Relaxed structures from a DFT study of the reaction GaCH3(g) → GaCH3* (adsorption of a growth species) on H-covered InP(001)-2×2

They can include metastable forms and reference structures, such as a clean host or a free molecule. Learned potentials proposed many of the starting structures, and made any amorphous part.

A slab (CGaH19In24P32), relaxed in r2SCAN+rVV10 with the first 28 atoms held:
77
Lattice="11.7716 0 0 0 11.7716 0 0 0 27.5" pbc="T T F"
H 0.703 0.703 6
H 6.588 0.703 6
H 2.24 2.24 6
H 8.126 2.24 6
H 5.183 5.183 6
H 11.069 5.183 6
H 0.703 6.588 6
H 6.588 6.588 6
H 2.24 8.126 6
H 8.126 8.126 6
H 5.183 11.069 6
H 11.069 11.069 6
P 1.472 1.472 6.929
P 7.357 1.472 6.929
P 4.414 4.414 6.929
P 10.3 4.414 6.929
P 1.472 7.357 6.929
P 7.357 7.357 6.929
P 4.414 10.3 6.929
P 10.3 10.3 6.929
In 2.943 0 8.4
In 8.829 0 8.4
In 0 2.943 8.4
In 5.886 2.943 8.4
In 2.943 5.886 8.4
In 8.829 5.886 8.4
In 0 8.829 8.4
In 5.886 8.829 8.4
P 4.466 1.451 9.884
P 10.236 1.562 9.871
P 7.449 4.349 9.863
P 1.454 4.463 9.866
P 10.354 7.336 9.882
P 4.35 7.45 9.873
P 1.563 10.236 9.867
P 7.338 10.35 9.867
In 0.039 0.032 11.142
In 5.918 5.909 11.136
In 2.992 3.004 11.225
In 8.887 8.897 11.217
In 5.932 0.023 11.486
In 8.891 3.018 11.525
In 0.049 5.908 11.481
In 3.006 8.904 11.531
P 7.382 7.393 12.544
P 1.483 1.52 12.562
P 4.472 4.474 12.585
P 10.356 10.368 12.588
P 7.409 1.515 13.054
P 10.366 4.461 13.084
P 1.533 7.385 13.06
P 4.47 10.356 13.096
In 8.784 6.144 14.245
In 9.136 0.012 14.296
In 2.914 0.31 14.271
In 0.123 2.758 14.335
In 5.694 3.043 14.276
In 3.25 5.865 14.312
In 5.992 8.61 14.284
In 11.618 8.951 14.258
P 8.123 9.638 15.444
P 2.293 3.699 15.473
P 6.652 5.198 15.469
P 0.773 11.1 15.467
P 9.681 8.062 15.726
P 10.984 0.888 15.846
P 3.854 2.132 15.805
P 5.106 6.773 15.841
H 11.374 5.613 16.021
H 10.458 4.263 16.739
H 1.958 4.012 16.81
H 6.984 4.871 16.807
H 7.815 9.902 16.801
H 1.106 10.759 16.8
C 10.849 5.272 16.921
H 11.581 5.186 17.731
Ga 9.303 6.459 17.71

A slab (CGaH19In24P32), relaxed in r2SCAN+rVV10 with the first 28 atoms held:
77
Lattice="11.7716 0 0 0 11.7716 0 0 0 27.5" pbc="T T F"
H 0.703 0.703 6
H 6.588 0.703 6
H 2.24 2.24 6
H 8.126 2.24 6
H 5.183 5.183 6
H 11.069 5.183 6
H 0.703 6.588 6
H 6.588 6.588 6
H 2.24 8.126 6
H 8.126 8.126 6
H 5.183 11.069 6
H 11.069 11.069 6
P 1.472 1.472 6.929
P 7.357 1.472 6.929
P 4.414 4.414 6.929
P 10.3 4.414 6.929
P 1.472 7.357 6.929
P 7.357 7.357 6.929
P 4.414 10.3 6.929
P 10.3 10.3 6.929
In 2.943 0 8.4
In 8.829 0 8.4
In 0 2.943 8.4
In 5.886 2.943 8.4
In 2.943 5.886 8.4
In 8.829 5.886 8.4
In 0 8.829 8.4
In 5.886 8.829 8.4
P 4.464 1.454 9.875
P 10.237 1.564 9.88
P 7.45 4.349 9.863
P 1.453 4.464 9.871
P 10.35 7.339 9.876
P 4.347 7.451 9.878
P 1.562 10.236 9.862
P 7.338 10.35 9.866
In 0.044 0.03 11.146
In 5.921 5.91 11.136
In 2.997 3.006 11.224
In 8.891 8.901 11.217
In 5.926 0.028 11.473
In 8.886 3.023 11.536
In 0.041 5.916 11.479
In 2.997 8.909 11.534
P 7.401 7.381 12.542
P 1.528 1.482 12.562
P 4.482 4.469 12.589
P 10.369 10.359 12.589
P 7.394 1.512 13.052
P 10.366 4.473 13.093
P 1.498 7.414 13.061
P 4.468 10.369 13.084
In 6.023 8.657 14.241
In 9.122 0.001 14.277
In 2.911 0.273 14.338
In 0.12 2.721 14.268
In 5.681 3.029 14.293
In 3.198 5.865 14.261
In 8.815 6.193 14.283
In 11.57 8.952 14.319
P 2.267 3.707 15.448
P 8.159 9.611 15.448
P 6.692 5.169 15.46
P 0.744 11.116 15.494
P 5.133 6.748 15.742
P 10.952 0.913 15.821
P 3.827 2.152 15.83
P 9.702 8.037 15.826
H 3.389 9.139 16.025
H 4.368 10.514 16.604
H 1.927 4.049 16.779
H 6.996 4.907 16.818
H 7.813 9.935 16.784
H 1.071 10.808 16.833
C 3.948 9.537 16.881
Ga 5.484 8.369 17.718
H 3.242 9.718 17.698

A slab (CGaH19In24P32), relaxed in r2SCAN+rVV10 with the first 28 atoms held:
77
Lattice="11.7716 0 0 0 11.7716 0 0 0 27.5" pbc="T T F"
H 0.703 0.703 6
H 6.588 0.703 6
H 2.24 2.24 6
H 8.126 2.24 6
H 5.183 5.183 6
H 11.069 5.183 6
H 0.703 6.588 6
H 6.588 6.588 6
H 2.24 8.126 6
H 8.126 8.126 6
H 5.183 11.069 6
H 11.069 11.069 6
P 1.472 1.472 6.929
P 7.357 1.472 6.929
P 4.414 4.414 6.929
P 10.3 4.414 6.929
P 1.472 7.357 6.929
P 7.357 7.357 6.929
P 4.414 10.3 6.929
P 10.3 10.3 6.929
In 2.943 0 8.4
In 8.829 0 8.4
In 0 2.943 8.4
In 5.886 2.943 8.4
In 2.943 5.886 8.4
In 8.829 5.886 8.4
In 0 8.829 8.4
In 5.886 8.829 8.4
P 4.467 1.45 9.882
P 10.236 1.563 9.87
P 7.447 4.35 9.862
P 1.453 4.464 9.867
P 10.353 7.338 9.884
P 4.349 7.45 9.873
P 1.563 10.235 9.866
P 7.339 10.349 9.866
In 0.03 0.023 11.14
In 5.922 5.915 11.136
In 3.002 3.011 11.219
In 8.891 8.904 11.224
In 5.933 0.021 11.482
In 8.887 3.015 11.524
In 0.049 5.911 11.485
In 3.004 8.902 11.534
P 1.498 1.506 12.544
P 7.389 7.394 12.543
P 4.471 4.485 12.588
P 10.344 10.382 12.601
P 7.412 1.506 13.048
P 10.358 4.464 13.084
P 1.518 7.404 13.062
P 4.489 10.34 13.099
In 2.901 0.263 14.254
In 0.098 2.718 14.281
In 5.736 3.068 14.254
In 3.244 5.891 14.298
In 8.809 6.184 14.262
In 6.021 8.605 14.307
In 11.568 8.936 14.276
In 9.095 11.756 14.344
P 2.225 3.746 15.443
P 6.672 5.212 15.469
P 8.174 9.571 15.475
P 0.761 11.094 15.466
P 3.802 2.189 15.726
P 10.98 0.89 15.841
P 5.101 6.763 15.843
P 9.735 8.004 15.802
H 6.221 0.472 15.975
H 7.599 1.304 16.743
H 1.941 4.035 16.8
H 7.016 4.892 16.805
H 7.85 9.892 16.813
H 1.11 10.772 16.799
C 6.565 0.968 16.89
H 6.587 0.218 17.69
Ga 5.431 2.551 17.691

A slab (CGaH19In24P32), relaxed in r2SCAN+rVV10 with the first 28 atoms held:
77
Lattice="11.7716 0 0 0 11.7716 0 0 0 27.5" pbc="T T F"
H 0.703 0.703 6
H 6.588 0.703 6
H 2.24 2.24 6
H 8.126 2.24 6
H 5.183 5.183 6
H 11.069 5.183 6
H 0.703 6.588 6
H 6.588 6.588 6
H 2.24 8.126 6
H 8.126 8.126 6
H 5.183 11.069 6
H 11.069 11.069 6
P 1.472 1.472 6.929
P 7.357 1.472 6.929
P 4.414 4.414 6.929
P 10.3 4.414 6.929
P 1.472 7.357 6.929
P 7.357 7.357 6.929
P 4.414 10.3 6.929
P 10.3 10.3 6.929
In 2.943 0 8.4
In 8.829 0 8.4
In 0 2.943 8.4
In 5.886 2.943 8.4
In 2.943 5.886 8.4
In 8.829 5.886 8.4
In 0 8.829 8.4
In 5.886 8.829 8.4
P 4.454 1.457 9.872
P 10.236 1.565 9.88
P 7.448 4.35 9.861
P 1.451 4.467 9.871
P 10.348 7.346 9.876
P 4.349 7.45 9.88
P 1.567 10.229 9.864
P 7.343 10.345 9.866
In 0.029 0.013 11.135
In 5.921 5.909 11.142
In 2.997 3.013 11.226
In 8.896 8.905 11.232
In 5.917 0.023 11.456
In 8.883 3.025 11.533
In 0.05 5.936 11.475
In 2.999 8.902 11.545
P 1.533 1.457 12.547
P 7.406 7.375 12.549
P 4.486 4.466 12.597
P 10.373 10.361 12.614
P 7.366 1.518 13.019
P 10.361 4.496 13.077
P 1.512 7.403 13.077
P 4.488 10.353 13.086
In 0.152 2.756 14.201
In 9.042 11.768 14.25
In 2.938 0.275 14.32
In 5.714 3.052 14.309
In 3.244 5.877 14.288
In 8.809 6.196 14.307
In 6.004 8.605 14.267
In 11.6 8.964 14.343
P 2.28 3.695 15.441
P 8.143 9.601 15.444
P 6.657 5.217 15.482
P 0.807 11.11 15.504
P 10.833 0.977 15.762
P 3.846 2.148 15.818
P 5.09 6.786 15.825
P 9.709 8.054 15.833
Ga 9.64 3.041 16.401
H 11.227 5.077 16.729
H 1.906 4.005 16.77
H 6.975 4.901 16.825
H 7.795 9.942 16.773
H 1.11 10.828 16.858
C 10.628 4.468 17.413
H 9.929 5.137 17.921
H 11.296 4.024 18.154

A slab (CGaH19In24P32), relaxed in r2SCAN+rVV10 with the first 28 atoms held:
77
Lattice="11.7716 0 0 0 11.7716 0 0 0 27.5" pbc="T T F"
H 0.703 0.703 6
H 6.588 0.703 6
H 2.24 2.24 6
H 8.126 2.24 6
H 5.183 5.183 6
H 11.069 5.183 6
H 0.703 6.588 6
H 6.588 6.588 6
H 2.24 8.126 6
H 8.126 8.126 6
H 5.183 11.069 6
H 11.069 11.069 6
P 1.472 1.472 6.929
P 7.357 1.472 6.929
P 4.414 4.414 6.929
P 10.3 4.414 6.929
P 1.472 7.357 6.929
P 7.357 7.357 6.929
P 4.414 10.3 6.929
P 10.3 10.3 6.929
In 2.943 0 8.4
In 8.829 0 8.4
In 0 2.943 8.4
In 5.886 2.943 8.4
In 2.943 5.886 8.4
In 8.829 5.886 8.4
In 0 8.829 8.4
In 5.886 8.829 8.4
P 4.453 1.458 9.871
P 10.237 1.564 9.879
P 7.447 4.352 9.86
P 1.454 4.462 9.87
P 10.35 7.343 9.879
P 4.349 7.45 9.88
P 1.563 10.234 9.867
P 7.345 10.344 9.864
In 0.04 0.028 11.144
In 5.921 5.91 11.145
In 2.996 3.009 11.232
In 8.895 8.903 11.23
In 5.918 0.024 11.451
In 8.883 3.025 11.528
In 0.046 5.917 11.475
In 2.998 8.903 11.54
P 7.406 7.378 12.55
P 1.511 1.49 12.568
P 4.491 4.459 12.598
P 10.376 10.364 12.61
P 7.367 1.519 13.017
P 10.352 4.491 13.083
P 1.514 7.39 13.063
P 4.488 10.356 13.08
In 9.053 -0.001 14.245
In 2.942 0.288 14.297
In 0.123 2.783 14.255
In 5.715 3.053 14.321
In 3.249 5.875 14.284
In 8.799 6.183 14.308
In 6.004 8.609 14.265
In 11.593 8.933 14.316
P 8.147 9.604 15.445
P 2.279 3.707 15.453
P 6.652 5.221 15.486
P 0.848 11.041 15.489
P 10.959 0.91 15.731
P 3.836 2.146 15.822
P 5.087 6.79 15.824
P 9.711 8.049 15.822
H 1.929 4.03 16.786
H 6.98 4.903 16.825
H 7.798 9.936 16.776
H 1.139 10.754 16.844
Ga 9.087 1.852 16.986
H 8.952 11.584 18.596
C 8.69 0.869 18.681
H 7.635 0.957 18.945
H 9.282 1.299 19.494

A slab (CGaH19In24P32), relaxed in r2SCAN+rVV10 with the first 28 atoms held:
77
Lattice="11.7716 0 0 0 11.7716 0 0 0 27.5" pbc="T T F"
H 0.703 0.703 6
H 6.588 0.703 6
H 2.24 2.24 6
H 8.126 2.24 6
H 5.183 5.183 6
H 11.069 5.183 6
H 0.703 6.588 6
H 6.588 6.588 6
H 2.24 8.126 6
H 8.126 8.126 6
H 5.183 11.069 6
H 11.069 11.069 6
P 1.472 1.472 6.929
P 7.357 1.472 6.929
P 4.414 4.414 6.929
P 10.3 4.414 6.929
P 1.472 7.357 6.929
P 7.357 7.357 6.929
P 4.414 10.3 6.929
P 10.3 10.3 6.929
In 2.943 0 8.4
In 8.829 0 8.4
In 0 2.943 8.4
In 5.886 2.943 8.4
In 2.943 5.886 8.4
In 8.829 5.886 8.4
In 0 8.829 8.4
In 5.886 8.829 8.4
P 4.456 1.456 9.874
P 10.236 1.564 9.88
P 7.447 4.351 9.86
P 1.456 4.461 9.868
P 10.348 7.345 9.877
P 4.349 7.45 9.879
P 1.564 10.234 9.866
P 7.344 10.345 9.867
In 0.038 0.026 11.144
In 5.922 5.912 11.143
In 2.995 3.006 11.231
In 8.895 8.905 11.232
In 5.92 0.023 11.458
In 8.883 3.024 11.529
In 0.047 5.92 11.466
In 2.999 8.905 11.541
P 1.509 1.488 12.567
P 4.489 4.462 12.595
P 7.405 7.378 12.551
P 10.378 10.362 12.613
P 7.369 1.519 13.027
P 10.354 4.498 13.07
P 1.515 7.389 13.059
P 4.485 10.357 13.087
In 0.117 2.791 14.245
In 2.929 0.283 14.304
In 5.706 3.052 14.316
In 3.247 5.877 14.281
In 8.799 6.177 14.307
In 6.004 8.607 14.268
In 11.596 8.928 14.317
In 9.057 11.77 14.252
P 2.274 3.71 15.449
P 8.153 9.598 15.446
P 6.65 5.217 15.485
P 0.837 11.035 15.501
P 10.943 0.932 15.727
P 3.83 2.147 15.82
P 5.086 6.787 15.825
P 9.713 8.039 15.821
H 1.924 4.034 16.781
H 6.978 4.903 16.825
H 7.807 9.929 16.779
H 1.14 10.749 16.854
Ga 9.317 2.271 16.956
C 9.095 1.888 18.899
H 8.864 0.831 19.052
H 8.296 2.489 19.334
H 10.027 2.108 19.427

A slab (CGaH19In24P32), relaxed in r2SCAN+rVV10 with the first 28 atoms held:
77
Lattice="11.7716 0 0 0 11.7716 0 0 0 27.5" pbc="T T F"
H 0.703 0.703 6
H 6.588 0.703 6
H 2.24 2.24 6
H 8.126 2.24 6
H 5.183 5.183 6
H 11.069 5.183 6
H 0.703 6.588 6
H 6.588 6.588 6
H 2.24 8.126 6
H 8.126 8.126 6
H 5.183 11.069 6
H 11.069 11.069 6
P 1.472 1.472 6.929
P 7.357 1.472 6.929
P 4.414 4.414 6.929
P 10.3 4.414 6.929
P 1.472 7.357 6.929
P 7.357 7.357 6.929
P 4.414 10.3 6.929
P 10.3 10.3 6.929
In 2.943 0 8.4
In 8.829 0 8.4
In 0 2.943 8.4
In 5.886 2.943 8.4
In 2.943 5.886 8.4
In 8.829 5.886 8.4
In 0 8.829 8.4
In 5.886 8.829 8.4
P 4.466 1.452 9.883
P 10.241 1.553 9.868
P 7.44 4.359 9.858
P 1.457 4.462 9.862
P 10.352 7.341 9.882
P 4.351 7.451 9.88
P 1.562 10.235 9.867
P 7.341 10.345 9.874
In 0.036 0.021 11.15
In 2.998 3.01 11.224
In 5.929 5.924 11.153
In 8.881 8.888 11.234
In 5.931 0.023 11.486
In 8.889 3.02 11.498
In 0.05 5.91 11.469
In 3.002 8.907 11.535
P 1.494 1.513 12.555
P 4.462 4.494 12.59
P 7.42 7.361 12.585
P 10.343 10.37 12.605
P 7.397 1.542 13.037
P 10.378 4.442 13.045
P 1.518 7.394 13.065
P 4.473 10.353 13.097
In 9.123 0.056 14.287
In 2.917 0.309 14.273
In 0.124 2.756 14.307
In 5.683 3.058 14.272
In 3.24 5.883 14.319
In 8.836 6.088 14.297
In 6.015 8.618 14.284
In 11.608 8.953 14.276
P 2.281 3.712 15.465
P 6.65 5.202 15.484
P 8.089 9.727 15.456
P 0.768 11.11 15.469
P 9.653 8.09 15.722
P 10.985 0.906 15.836
P 3.841 2.145 15.807
P 5.109 6.787 15.841
H 1.938 4.02 16.802
H 6.952 4.849 16.822
H 7.768 10.007 16.806
H 1.101 10.783 16.805
Ga 9.978 6.068 17.132
H 7.825 6.748 18.457
C 8.78 6.289 18.724
H 8.592 5.328 19.207
H 9.279 6.942 19.445

A slab (CGaH19In24P32), relaxed in r2SCAN+rVV10 with the first 28 atoms held:
77
Lattice="11.7716 0 0 0 11.7716 0 0 0 27.5" pbc="T T F"
H 0.703 0.703 6
H 6.588 0.703 6
H 2.24 2.24 6
H 8.126 2.24 6
H 5.183 5.183 6
H 11.069 5.183 6
H 0.703 6.588 6
H 6.588 6.588 6
H 2.24 8.126 6
H 8.126 8.126 6
H 5.183 11.069 6
H 11.069 11.069 6
P 1.472 1.472 6.929
P 7.357 1.472 6.929
P 4.414 4.414 6.929
P 10.3 4.414 6.929
P 1.472 7.357 6.929
P 7.357 7.357 6.929
P 4.414 10.3 6.929
P 10.3 10.3 6.929
In 2.943 0 8.4
In 8.829 0 8.4
In 0 2.943 8.4
In 5.886 2.943 8.4
In 2.943 5.886 8.4
In 8.829 5.886 8.4
In 0 8.829 8.4
In 5.886 8.829 8.4
P 4.466 1.453 9.884
P 10.243 1.561 9.873
P 7.445 4.353 9.864
P 1.452 4.465 9.871
P 10.353 7.337 9.884
P 4.353 7.44 9.87
P 1.559 10.24 9.863
P 7.341 10.348 9.864
In 0.043 0.033 11.153
In 3.003 3.014 11.225
In 5.916 5.905 11.153
In 8.887 8.898 11.223
In 5.937 0.023 11.477
In 8.896 3.023 11.517
In 0.046 5.912 11.49
In 2.998 8.895 11.512
P 1.506 1.517 12.569
P 4.465 4.477 12.614
P 7.378 7.401 12.553
P 10.352 10.374 12.596
P 7.429 1.507 13.037
P 10.351 4.471 13.092
P 1.516 7.41 13.056
P 4.479 10.328 13.062
In 2.924 0.238 14.244
In 0.113 2.748 14.307
In 5.756 3.046 14.26
In 3.223 5.892 14.317
In 8.801 6.196 14.27
In 6.007 8.63 14.306
In 11.571 8.937 14.281
In 9.115 11.763 14.318
P 2.21 3.778 15.483
P 6.656 5.215 15.467
P 8.163 9.593 15.468
P 0.772 11.097 15.465
P 3.87 2.115 15.719
P 10.987 0.891 15.837
P 5.096 6.777 15.837
P 9.725 8.024 15.81
H 1.9 4.061 16.835
H 6.996 4.888 16.802
H 7.83 9.906 16.807
H 1.117 10.773 16.8
Ga 5.206 0.474 16.941
C 4.87 0.269 18.894
H 3.798 0.261 19.106
H 5.312 11.117 19.271
H 5.315 1.11 19.432
